Relaxed structures from a DFT study of C on O's site next to interstitial F in SiO2 (P3221)

They can include metastable forms, forms that only their symmetry keeps from distorting, and reference structures, such as a clean host or a free molecule. Many lattices were held, and may come from another functional. Learned potentials proposed many of the starting structures, and made any amorphous part.

A supercell with the defect (1 C, 1 F, 47 O and 24 Si atoms, charge -1), relaxed in r2SCAN:
73
Lattice="0 -8.5203 -5.416 0 8.5203 -5.416 9.8384 0 -5.416" pbc="T T T"
O 8.17 0.631 -13.754
O 6.256 -1.082 -13.277
O 8.703 3.142 -13.271
Si 9.806 -4.292 -12.685
Si 9.663 4.278 -12.654
Si 7.201 0.035 -12.589
F 7.371 -3.288 -12.499
C 8.746 -3.044 -12.085
O 6.235 1.221 -12.04
O 8.741 5.409 -11.977
O 3.357 -0.58 -11.496
O 5.683 3.677 -11.43
O 8.038 -0.457 -11.301
Si 3.802 -1.981 -10.831
Si 8.702 -1.884 -10.788
Si 6.22 2.282 -10.821
Si 8.65 6.504 -10.791
O 7.625 -6.017 -10.163
O 5.27 -1.792 -10.198
O 2.786 2.402 -10.176
O 7.685 2.493 -10.183
O 2.784 -2.413 -9.672
O 0.269 1.825 -9.673
O 7.606 5.986 -9.68
O 5.253 1.769 -9.627
O 7.754 -2.335 -9.511
Si 8.712 1.934 -9.057
Si 8.649 -6.503 -9.014
Si 1.317 -2.32 -9.003
Si 6.252 -2.225 -8.985
Si 3.779 1.942 -9
Si 6.181 6.264 -8.977
O 0.997 -3.799 -8.468
O 5.453 4.897 -8.491
O 5.744 -3.632 -8.364
O 3.306 0.527 -8.387
O 8.151 0.572 -8.39
O 3.852 -5.373 -7.874
O 8.913 3.01 -7.892
O 1.399 -1.2 -7.834
O 6.204 -1.117 -7.801
O 3.757 3.057 -7.828
Si 4.784 -4.234 -7.211
Si 2.325 -0.038 -7.228
Si 7.216 -0.008 -7.205
Si 4.679 4.246 -7.233
O 1.413 1.17 -6.673
O 3.856 -3.074 -6.585
O 6.298 1.162 -6.587
O 3.774 5.395 -6.556
O 1.342 -7.472 -6.509
O 0.987 -4.903 -6.14
O 0.772 3.637 -6.094
O 5.601 3.617 -6.065
O 3.22 -0.596 -6.008
O 8.149 -0.625 -6.034
Si 1.3 2.245 -5.47
Si 1.323 -6.28 -5.414
Si 3.771 -1.982 -5.392
Si 6.183 2.266 -5.418
O 2.735 2.514 -4.783
O 5.212 -1.69 -4.746
O 0.341 -1.6 -4.731
O 0.262 6.715 -4.706
O 0.288 1.648 -4.365
O 2.755 -2.522 -4.256
O 5.182 1.739 -4.264
Si 1.302 -2.24 -3.612
Si 3.737 2.023 -3.614
O 0.734 -3.628 -3.009
O 3.186 0.656 -2.968
O 1.435 -1.208 -2.373
Si 2.332 -0.016 -1.776

A supercell with the defect (1 C, 1 F, 47 O and 24 Si atoms, charge -1), relaxed in HSE06:
73
Lattice="0 -8.5203 -5.416 0 8.5203 -5.416 9.8384 0 -5.416" pbc="T T T"
O 8.181 0.641 -13.744
O 6.27 -1.074 -13.286
O 8.715 3.149 -13.279
Si 9.816 -4.294 -12.682
Si 9.669 4.278 -12.651
Si 7.213 0.035 -12.589
F 7.392 -3.296 -12.537
C 8.733 -3.069 -12.081
O 6.25 1.214 -12.031
O 8.746 5.401 -11.97
O 3.363 -0.597 -11.514
O 5.687 3.665 -11.436
O 8.045 -0.475 -11.313
Si 3.796 -1.988 -10.828
Si 8.694 -1.902 -10.792
Si 6.219 2.276 -10.819
Si 8.642 6.498 -10.794
O 5.255 -1.794 -10.184
O 2.773 2.405 -10.158
O 7.673 2.493 -10.167
O 7.612 -6.018 -10.146
O 2.765 -2.401 -9.679
O 0.257 1.823 -9.685
O 7.584 5.988 -9.701
O 5.24 1.767 -9.639
O 7.741 -2.336 -9.519
Si 8.713 1.935 -9.059
Si 8.649 -6.499 -9.012
Si 1.308 -2.31 -8.999
Si 6.248 -2.218 -8.982
Si 3.777 1.944 -8.997
Si 6.173 6.273 -8.979
O 1.004 -3.785 -8.453
O 5.441 4.917 -8.484
O 3.31 0.534 -8.38
O 8.158 0.579 -8.384
O 5.747 -3.618 -8.349
O 3.863 -5.363 -7.883
O 8.939 3.009 -7.904
O 1.393 -1.183 -7.844
O 6.212 -1.104 -7.808
O 3.772 3.058 -7.829
Si 4.791 -4.234 -7.208
Si 2.328 -0.036 -7.23
Si 7.226 -0.006 -7.206
Si 4.686 4.246 -7.231
O 1.427 1.172 -6.669
O 3.865 -3.084 -6.57
O 6.314 1.158 -6.577
O 1.358 -7.479 -6.497
O 3.777 5.375 -6.534
O 0.99 -4.912 -6.14
O 0.771 3.63 -6.095
O 5.62 3.613 -6.079
O 3.216 -0.61 -6.018
O 8.157 -0.634 -6.045
Si 1.296 2.243 -5.471
Si 1.321 -6.285 -5.411
Si 3.765 -1.986 -5.39
Si 6.184 2.265 -5.419
O 2.718 2.52 -4.769
O 5.194 -1.679 -4.734
O 0.328 -1.621 -4.73
O 0.242 6.71 -4.693
O 0.274 1.639 -4.385
O 2.744 -2.522 -4.262
O 5.166 1.746 -4.282
Si 1.298 -2.238 -3.613
Si 3.733 2.033 -3.615
O 0.742 -3.618 -2.992
O 3.192 0.671 -2.959
O 1.437 -1.192 -2.392
Si 2.339 -0.015 -1.78

A supercell with the defect (1 C, 1 F, 47 O and 24 Si atoms, charge -1), relaxed in PBEsol:
73
Lattice="0 -8.5203 -5.416 0 8.5203 -5.416 9.8384 0 -5.416" pbc="T T T"
O 8.175 0.609 -13.764
O 6.238 -1.086 -13.256
O 8.694 3.13 -13.257
Si 9.796 -4.284 -12.683
Si 9.66 4.28 -12.654
F 7.357 -3.291 -12.572
Si 7.198 0.038 -12.583
C 8.712 -3.005 -12.162
O 6.226 1.242 -12.056
O 8.728 5.426 -11.999
O 3.336 -0.569 -11.487
O 5.69 3.702 -11.41
O 8.026 -0.431 -11.269
Si 3.793 -1.977 -10.825
Si 8.69 -1.887 -10.811
Si 6.229 2.292 -10.818
Si 8.651 6.508 -10.789
O 7.655 -6.014 -10.183
O 5.281 -1.782 -10.218
O 2.808 2.421 -10.193
O 7.707 2.508 -10.189
O 0.297 1.803 -9.65
O 7.618 5.963 -9.673
O 2.799 -2.414 -9.638
O 5.273 1.762 -9.611
O 7.764 -2.37 -9.519
Si 8.722 1.925 -9.054
Si 8.661 -6.515 -9.012
Si 1.314 -2.329 -8.986
Si 6.254 -2.237 -8.993
Si 3.783 1.932 -9
Si 6.19 6.249 -8.96
O 1.015 -3.831 -8.467
O 5.42 4.881 -8.508
O 5.735 -3.654 -8.384
O 3.299 0.501 -8.414
O 8.156 0.549 -8.402
O 8.909 2.99 -7.864
O 3.837 -5.39 -7.845
O 1.378 -1.212 -7.801
O 6.2 -1.134 -7.793
O 3.741 3.029 -7.8
Si 4.778 -4.233 -7.206
Si 2.324 -0.038 -7.226
Si 7.213 -0.011 -7.204
Si 4.661 4.24 -7.226
O 1.41 1.188 -6.689
O 3.846 -3.059 -6.592
O 6.282 1.172 -6.605
O 3.741 5.392 -6.555
O 1.33 -7.436 -6.538
O 0.959 -4.861 -6.091
O 0.771 3.659 -6.073
O 3.234 -0.569 -5.994
O 8.148 -0.604 -6.011
O 5.61 3.64 -6.049
Si 1.31 2.256 -5.468
Si 1.327 -6.264 -5.41
Si 3.785 -1.969 -5.385
Si 6.193 2.271 -5.418
O 0.349 -1.618 -4.771
O 2.759 2.534 -4.794
O 5.238 -1.679 -4.747
O 0.277 6.716 -4.713
O 0.312 1.636 -4.351
O 2.772 -2.517 -4.237
O 5.207 1.736 -4.244
Si 1.297 -2.243 -3.621
Si 3.745 2.02 -3.61
O 0.739 -3.646 -3.023
O 3.187 0.633 -2.991
O 1.394 -1.202 -2.374
Si 2.315 -0.011 -1.786

A supercell with the defect (1 C, 1 F, 47 O and 24 Si atoms, charge -1), relaxed in RPBE:
73
Lattice="0 -8.5203 -5.416 0 8.5203 -5.416 9.8384 0 -5.416" pbc="T T T"
O 8.173 0.593 -13.786
O 6.216 -1.085 -13.256
O 8.676 3.12 -13.245
Si 9.801 -4.283 -12.678
Si 9.651 4.28 -12.658
Si 7.193 0.04 -12.59
F 7.356 -3.302 -12.498
C 8.744 -2.987 -12.152
O 6.223 1.254 -12.063
O 8.713 5.434 -12.01
O 3.341 -0.545 -11.466
O 5.683 3.718 -11.397
O 8.033 -0.416 -11.272
Si 3.797 -1.971 -10.825
Si 8.71 -1.87 -10.804
Si 6.235 2.301 -10.813
Si 8.652 6.515 -10.79
O 7.666 -5.997 -10.201
O 5.296 -1.78 -10.23
O 2.831 2.411 -10.22
O 7.719 2.531 -10.189
O 7.627 5.958 -9.662
O 2.815 -2.423 -9.627
O 0.311 1.802 -9.641
O 5.292 1.751 -9.596
O 7.781 -2.38 -9.515
Si 8.661 -6.517 -9.018
Si 1.316 -2.333 -8.992
Si 6.262 -2.248 -8.997
Si 3.787 1.925 -9.005
Si 8.724 1.931 -9.043
Si 6.184 6.251 -8.97
O 1.007 -3.844 -8.487
O 5.428 4.869 -8.512
O 5.741 -3.676 -8.396
O 3.296 0.491 -8.417
O 8.157 0.54 -8.411
O 3.826 -5.404 -7.838
O 1.361 -1.219 -7.796
O 6.193 -1.144 -7.788
O 3.716 3.034 -7.808
O 8.893 2.985 -7.834
Si 4.772 -4.236 -7.21
Si 2.308 -0.036 -7.226
Si 7.206 -0.009 -7.207
Si 4.646 4.242 -7.229
O 1.382 1.193 -6.696
O 1.307 -7.438 -6.551
O 3.828 -3.053 -6.616
O 6.266 1.18 -6.619
O 3.722 5.409 -6.574
O 0.98 -4.849 -6.087
O 0.775 3.678 -6.068
O 3.222 -0.556 -5.983
O 8.145 -0.585 -6
O 5.573 3.642 -6.028
Si 1.313 2.264 -5.468
Si 1.333 -6.265 -5.415
Si 3.778 -1.969 -5.395
Si 6.19 2.273 -5.417
O 5.242 -1.675 -4.77
O 0.367 -1.575 -4.757
O 2.779 2.533 -4.811
O 0.29 6.729 -4.729
O 0.328 1.646 -4.33
O 2.781 -2.536 -4.235
O 5.225 1.712 -4.228
Si 1.303 -2.249 -3.616
Si 3.75 2.005 -3.612
O 0.728 -3.665 -3.045
O 3.18 0.611 -3.003
O 1.396 -1.231 -2.342
Si 2.31 -0.016 -1.779
